Relaxed surfaces of V4AlC3 (P63/mmc)

Miller indices refer to the conventional cell with roughly a = 2.9 Å, c = 22.6 Å. A slab's termination, or an adsorbate's site, needn't be the most stable one. Unless it was free, the lattice is the bulk crystal's, which may come from another functional.

A (10-10) slab (10 Al, 30 C and 40 V atoms), relaxed in r2SCAN:
80
Lattice="2.9065 0 0 0 22.7151 0 0 0 31.3407" pbc="T T F"
Al 0 17.036 7.445
V 1.453 14.93 8.379
V 1.453 19.143 8.379
C 0 13.754 8.916
C 0 20.319 8.916
V 1.453 12.635 9.945
Al 1.453 17.036 9.94
V 1.453 21.438 9.945
C 0 11.363 10.587
C 0 22.71 10.587
V 0 14.884 10.698
V 0 19.188 10.698
V 1.453 1.047 11.542
V 1.453 10.311 11.542
C 1.453 13.812 11.527
C 1.453 20.261 11.527
C 0 2.431 12.193
C 0 8.927 12.193
V 0 12.634 12.368
Al 0 17.036 12.383
V 0 21.439 12.368
V 1.453 3.394 13.069
V 1.453 7.964 13.069
C 1.453 11.383 13.142
C 1.453 22.69 13.142
V 1.453 14.889 13.208
V 1.453 19.184 13.208
Al 0 5.679 13.801
V 0 1.191 14.015
V 0 10.166 14.015
C 0 13.834 14.044
C 0 20.239 14.044
C 1.453 2.428 14.781
C 1.453 8.93 14.781
V 1.453 12.588 14.847
V 1.453 21.484 14.847
Al 1.453 17.036 14.96
V 0 3.507 15.6
V 0 7.851 15.6
C 0 0 15.67
C 0 11.358 15.67
V 0 14.864 15.741
V 0 19.208 15.741
Al 1.453 5.679 16.38
V 1.453 1.231 16.493
V 1.453 10.127 16.493
C 1.453 13.785 16.56
C 1.453 20.287 16.56
C 0 2.477 17.297
C 0 8.881 17.297
V 0 12.549 17.326
V 0 21.524 17.326
Al 0 17.036 17.54
V 1.453 3.531 18.133
V 1.453 7.827 18.133
C 1.453 0.025 18.199
C 1.453 11.332 18.199
V 1.453 14.751 18.272
V 1.453 19.322 18.272
V 0 1.277 18.973
Al 0 5.679 18.957
V 0 10.081 18.973
C 0 13.788 19.148
C 0 20.284 19.148
C 1.453 2.454 19.814
C 1.453 8.903 19.814
V 1.453 12.404 19.798
V 1.453 21.669 19.798
V 0 3.527 20.643
V 0 7.831 20.643
C 0 0.005 20.754
C 0 11.352 20.754
V 1.453 1.277 21.396
Al 1.453 5.679 21.401
V 1.453 10.08 21.396
C 0 2.396 22.425
C 0 8.961 22.425
V 1.453 3.573 22.962
V 1.453 7.785 22.962
Al 0 5.679 23.896

A (0001) slab (2 Al, 6 C and 8 V atoms), relaxed in r2SCAN with the first 9 atoms held:
16
Lattice="2.9065 0 0 -1.4533 2.5171 0 0 0 35.1049" pbc="T T F"
V 1.453 0.839 11.726
C 0 0 12.959
V 0 1.678 14.191
C 1.453 0.839 15.407
V 0 0 16.467
Al 0 1.678 18.638
V 0 0 20.808
C 1.453 0.839 21.868
V 0 1.678 23.084
Al 1.453 0.839 7.286
V 0 0 9.447
C 0 1.678 10.509
C 0 0 24.309
V 1.453 0.839 25.537
C 0 1.678 26.791
V 0 0 27.79

A (10-12) slab (10 Al, 30 C and 40 V atoms), relaxed in r2SCAN:
80
Lattice="2.9065 0 0 0 23.2663 0 0 0 30.8232" pbc="T T F"
V 0 18.669 7.548
C 1.453 19.664 8.289
Al 0 16.112 8.483
V 1.453 13.891 9.017
C 0 12.645 9.312
V 0 20.523 9.564
V 1.453 18.149 9.738
V 1.453 11.347 10.092
C 0 9.971 10.448
C 1.453 21.608 10.445
C 0 19.009 10.819
Al 1.453 15.724 10.947
V 1.453 8.744 11.164
V 0 13.421 11.274
C 0 7.251 11.514
V 0 22.43 11.613
C 1.453 12.19 11.871
V 1.453 19.982 11.899
V 1.453 6.131 12.172
V 0 17.624 12.244
V 0 10.855 12.443
C 1.453 0.362 12.516
Al 0 3.823 12.481
C 1.453 9.464 12.941
C 0 21.044 12.936
C 1.453 18.465 13.292
Al 0 15.164 13.425
V 0 1.174 13.541
V 0 8.091 13.555
V 1.453 12.884 13.734
C 1.453 6.727 14.05
V 1.453 22.053 14.057
C 0 11.671 14.324
V 0 19.524 14.334
V 0 5.51 14.639
V 1.453 17.098 14.74
V 1.453 10.28 14.849
Al 1.453 3.183 14.86
C 0 23.124 15.045
C 0 8.91 15.412
C 1.453 20.543 15.412
C 0 17.962 15.778
V 1.453 7.54 15.975
Al 1.453 14.637 15.963
V 1.453 0.722 16.083
V 0 12.31 16.184
C 0 6.149 16.5
V 0 21.563 16.489
C 1.453 11.093 16.773
V 1.453 19.033 16.767
V 1.453 4.936 17.089
V 0 9.729 17.268
V 0 16.646 17.283
Al 0 2.656 17.398
C 1.453 22.621 17.531
C 1.453 8.356 17.882
C 0 20.042 17.887
Al 0 13.997 18.343
C 1.453 17.458 18.307
V 0 6.965 18.38
V 0 0.196 18.58
V 1.453 11.689 18.651
V 1.453 21.104 18.924
C 1.453 5.63 18.953
V 0 18.656 19.21
C 0 10.569 19.309
V 0 4.399 19.55
V 1.453 9.076 19.659
Al 1.453 2.096 19.876
C 0 22.077 20.005
C 0 7.849 20.376
C 1.453 19.478 20.378
V 1.453 6.473 20.731
V 1.453 22.937 21.085
V 0 20.563 21.259
C 0 5.175 21.512
V 1.453 3.929 21.806
Al 0 1.708 22.34
C 1.453 21.422 22.534
V 0 22.417 23.275

A (10-11) slab (10 Al, 30 C and 40 V atoms), relaxed in r2SCAN with the first 52 atoms held:
80
Lattice="2.9065 0 0 1.4533 22.8542 0 0 0 31.4166" pbc="T T F"
V 1.453 20.89 11.7
V 2.907 14.221 11.806
C 2.907 1.695 12.106
V 1.453 9.417 12.117
V 2.907 18.535 12.284
C 1.453 13.075 12.523
C 2.907 22.022 12.67
C 2.907 8.115 12.817
V 1.453 2.655 13.056
V 2.907 11.774 13.223
C 1.453 19.496 13.234
V 1.453 6.97 13.534
V 2.907 0.301 13.64
Al 2.907 16.193 13.712
C 1.453 10.457 13.921
Al 2.907 4.72 14.129
V 2.907 20.613 14.202
V 1.453 13.944 14.307
C 1.453 1.417 14.608
V 2.907 9.139 14.619
V 1.453 18.258 14.785
C 2.907 12.798 15.025
C 1.453 21.745 15.172
C 1.453 7.838 15.319
V 2.907 2.378 15.558
V 1.453 11.497 15.725
C 2.907 19.219 15.736
V 2.907 6.692 16.036
V 1.453 0.024 16.142
Al 1.453 15.916 16.214
C 2.907 10.18 16.423
Al 1.453 4.443 16.631
V 1.453 20.335 16.704
V 2.907 13.667 16.809
C 2.907 1.14 17.109
V 1.453 8.862 17.121
V 2.907 17.981 17.287
C 1.453 12.521 17.526
C 2.907 21.468 17.674
C 2.907 7.561 17.821
V 1.453 2.101 18.06
V 2.907 11.22 18.226
C 1.453 18.942 18.238
V 1.453 6.415 18.538
V 1.453 22.601 18.643
Al 2.907 15.639 18.716
C 1.453 9.902 18.925
Al 2.907 4.166 19.133
V 2.907 20.058 19.206
V 1.453 13.39 19.311
C 1.453 0.863 19.611
V 2.907 8.585 19.623
V 2.907 19.121 7.549
C 1.453 20.202 8.169
Al 2.907 16.623 8.751
V 2.907 21.19 9.351
V 1.453 14.438 9.506
V 1.453 18.821 9.747
C 2.907 13.228 9.945
C 1.453 22.373 10.13
C 2.907 19.793 10.737
V 1.453 11.997 10.855
V 1.453 0.442 11.228
Al 1.453 16.496 11.21
C 2.907 10.638 11.321
C 2.907 12.319 20.099
C 1.453 7.319 20.323
C 1.453 21.087 20.254
V 2.907 1.817 20.56
V 1.453 10.844 20.625
V 2.907 6.154 21.032
V 2.907 22.309 21.018
Al 1.453 3.903 21.542
C 2.907 9.688 21.481
V 1.453 8.344 22.005
C 2.907 0.471 22.175
V 1.453 1.588 22.842
C 2.907 7.109 22.91
V 1.453 5.872 23.311
Al 2.907 3.63 23.975
